Relaxed surfaces of W2Ge (P4/mmm)

Miller indices refer to the conventional cell with roughly a = 3.2 Å, c = 17.9 Å. A slab's termination, or an adsorbate's site, needn't be the most stable one. Unless it was free, the lattice is the bulk crystal's, which may come from another functional.

A (001) slab (4 Ge and 8 W atoms), relaxed in r2SCAN with the first 6 atoms held:
12
Lattice="3.2294 0 0 0 3.2294 0 0 0 30.9467" pbc="T T F"
Ge 1.615 1.615 6.073
W 0 0 7.518
Ge 1.615 1.615 8.808
Ge 0 0 10.345
W 1.615 1.615 11.622
W 0 0 13.235
W 1.615 1.615 14.769
W 0 0 16.337
W 1.615 1.615 17.875
W 0 0 19.459
W 1.615 1.615 20.966
Ge 0 0 22.313

A (001) slab with H2O added as an adsorbate (16 Ge, 2 H, 1 O and 32 W atoms), relaxed in r2SCAN with the first 24 atoms held:
51
Lattice="6.4588 0 0 0 6.4588 0 0 0 30.9467" pbc="T T F"
Ge 0 0 6.12
Ge 3.229 0 6.12
Ge 0 3.229 6.12
Ge 3.229 3.229 6.12
W 1.615 1.615 7.464
W 4.844 1.615 7.464
W 1.615 4.844 7.464
W 4.844 4.844 7.464
W 0 0 8.976
W 3.229 0 8.976
W 0 3.229 8.976
W 3.229 3.229 8.976
W 1.615 1.615 10.549
W 4.844 1.615 10.549
W 1.615 4.844 10.549
W 4.844 4.844 10.549
W 0 0 12.111
W 3.229 0 12.111
W 0 3.229 12.111
W 3.229 3.229 12.111
W 1.615 1.615 13.672
W 4.844 1.615 13.672
W 1.615 4.844 13.672
W 4.844 4.844 13.672
W -0.001 0 15.213
W 3.229 0 15.212
W 0 3.229 15.212
W 3.229 3.229 15.21
W 1.615 1.615 16.812
W 4.843 1.616 16.809
W 1.616 4.843 16.809
W 4.842 4.842 16.812
Ge 3.232 3.232 18.108
Ge 6.455 3.233 18.11
Ge 3.233 6.455 18.11
Ge 6.454 6.454 18.111
Ge 1.616 1.617 19.544
Ge 4.836 4.836 19.602
Ge 4.844 1.618 19.672
Ge 1.618 4.843 19.672
W 3.232 0.006 20.929
W 0.006 3.232 20.93
W 3.225 3.225 20.945
W 6.454 6.453 20.899
Ge 1.6 1.6 22.161
Ge 4.846 4.847 22.276
Ge 4.838 1.634 22.553
Ge 1.641 4.837 22.556
O 1.358 1.353 24.383
H 1.496 0.392 24.459
H 0.393 1.47 24.459

A (001) slab with H2O added as an adsorbate (16 Ge, 2 H, 1 O and 32 W atoms), relaxed in r2SCAN with the first 24 atoms held:
51
Lattice="6.4588 0 0 0 6.4588 0 0 0 30.9467" pbc="T T F"
Ge 0 0 6.12
Ge 3.229 0 6.12
Ge 0 3.229 6.12
Ge 3.229 3.229 6.12
W 1.615 1.615 7.464
W 4.844 1.615 7.464
W 1.615 4.844 7.464
W 4.844 4.844 7.464
W 0 0 8.976
W 3.229 0 8.976
W 0 3.229 8.976
W 3.229 3.229 8.976
W 1.615 1.615 10.549
W 4.844 1.615 10.549
W 1.615 4.844 10.549
W 4.844 4.844 10.549
W 0 0 12.111
W 3.229 0 12.111
W 0 3.229 12.111
W 3.229 3.229 12.111
W 1.615 1.615 13.672
W 4.844 1.615 13.672
W 1.615 4.844 13.672
W 4.844 4.844 13.672
W 0 0 15.212
W 3.23 0 15.212
W 0 3.229 15.211
W 3.23 3.229 15.212
W 1.614 1.615 16.81
W 4.845 1.615 16.813
W 1.614 4.844 16.81
W 4.845 4.844 16.813
Ge 0.002 0 18.111
Ge 3.227 0 18.113
Ge 0.002 3.229 18.112
Ge 3.227 3.229 18.111
Ge 1.613 1.617 19.64
Ge 4.844 1.615 19.634
Ge 1.613 4.842 19.64
Ge 4.844 4.844 19.634
W 0.002 0 20.931
W 3.225 0 20.904
W 0.002 3.229 20.914
W 3.229 3.229 20.931
Ge 1.612 1.617 22.409
Ge 4.842 1.609 22.368
Ge 1.612 4.842 22.409
Ge 4.842 4.85 22.368
H 2.833 0.757 25.163
H 2.833 5.702 25.163
O 3.416 0 25.278

A (001) slab with NH3 added as an adsorbate (16 Ge, 3 H, 1 N and 32 W atoms), relaxed in r2SCAN with the first 24 atoms held:
52
Lattice="6.4588 0 0 0 6.4588 0 0 0 30.9467" pbc="T T F"
Ge 0 0 6.12
Ge 3.229 0 6.12
Ge 0 3.229 6.12
Ge 3.229 3.229 6.12
W 1.615 1.615 7.464
W 4.844 1.615 7.464
W 1.615 4.844 7.464
W 4.844 4.844 7.464
W 0 0 8.976
W 3.229 0 8.976
W 0 3.229 8.976
W 3.229 3.229 8.976
W 1.615 1.615 10.549
W 4.844 1.615 10.549
W 1.615 4.844 10.549
W 4.844 4.844 10.549
W 0 0 12.111
W 3.229 0 12.111
W 0 3.229 12.111
W 3.229 3.229 12.111
W 1.615 1.615 13.672
W 4.844 1.615 13.672
W 1.615 4.844 13.672
W 4.844 4.844 13.672
W 0 0 15.212
W 3.229 0 15.212
W 0 3.23 15.212
W 3.229 3.229 15.212
W 1.615 1.615 16.81
W 4.845 1.615 16.808
W 1.615 4.844 16.808
W 4.845 4.844 16.813
Ge 3.233 3.232 18.111
Ge 6.455 3.234 18.112
Ge 3.233 6.456 18.111
Ge 6.455 6.454 18.112
Ge 1.614 1.615 19.541
Ge 4.84 4.844 19.613
Ge 4.844 1.615 19.674
Ge 1.615 4.844 19.674
W 0.002 0.002 20.922
W 3.224 0.006 20.922
W 0.002 3.228 20.922
W 3.224 3.223 20.922
Ge 1.61 1.615 22.188
Ge 4.838 4.844 22.306
Ge 4.835 1.615 22.57
Ge 1.636 4.844 22.569
N 1.568 1.615 24.286
H 2.031 0.778 24.63
H 0.588 1.615 24.563
H 2.031 2.452 24.63

A (001) slab with NH3 added as an adsorbate (16 Ge, 3 H, 1 N and 32 W atoms), relaxed in r2SCAN with the first 24 atoms held:
52
Lattice="6.4588 0 0 0 6.4588 0 0 0 30.9467" pbc="T T F"
Ge 1.615 1.615 6.073
Ge 4.844 1.615 6.073
Ge 1.615 4.844 6.073
Ge 4.844 4.844 6.073
W 0 0 7.518
W 3.229 0 7.518
W 0 3.229 7.518
W 3.229 3.229 7.518
Ge 1.615 1.615 8.808
Ge 4.844 1.615 8.808
Ge 1.615 4.844 8.808
Ge 4.844 4.844 8.808
Ge 0 0 10.345
Ge 3.229 0 10.345
Ge 0 3.229 10.345
Ge 3.229 3.229 10.345
W 1.615 1.615 11.622
W 4.844 1.615 11.622
W 1.615 4.844 11.622
W 4.844 4.844 11.622
W 0 0 13.235
W 3.229 0 13.235
W 0 3.229 13.235
W 3.229 3.229 13.235
W 1.615 1.614 14.769
W 4.844 1.614 14.769
W 1.615 4.844 14.769
W 4.844 4.844 14.769
W 0 0 16.343
W 3.23 0 16.326
W 0 3.229 16.333
W 3.23 3.229 16.342
W 1.613 1.617 17.875
W 4.847 1.617 17.875
W 1.613 4.841 17.875
W 4.847 4.841 17.875
W 0.001 3.229 19.449
W 3.23 6.458 19.407
W 0.001 0 19.493
W 3.23 3.228 19.492
W 1.624 1.605 20.969
W 4.836 1.605 20.969
W 1.625 4.852 20.967
W 4.836 4.853 20.967
Ge 3.231 6.458 22.216
Ge 0.001 3.23 22.268
Ge 3.231 3.232 22.462
Ge 0 6.455 22.466
N 3.213 0.043 24.444
H 3.31 1.014 24.719
H 3.981 5.951 24.806
H 2.325 6.133 24.763
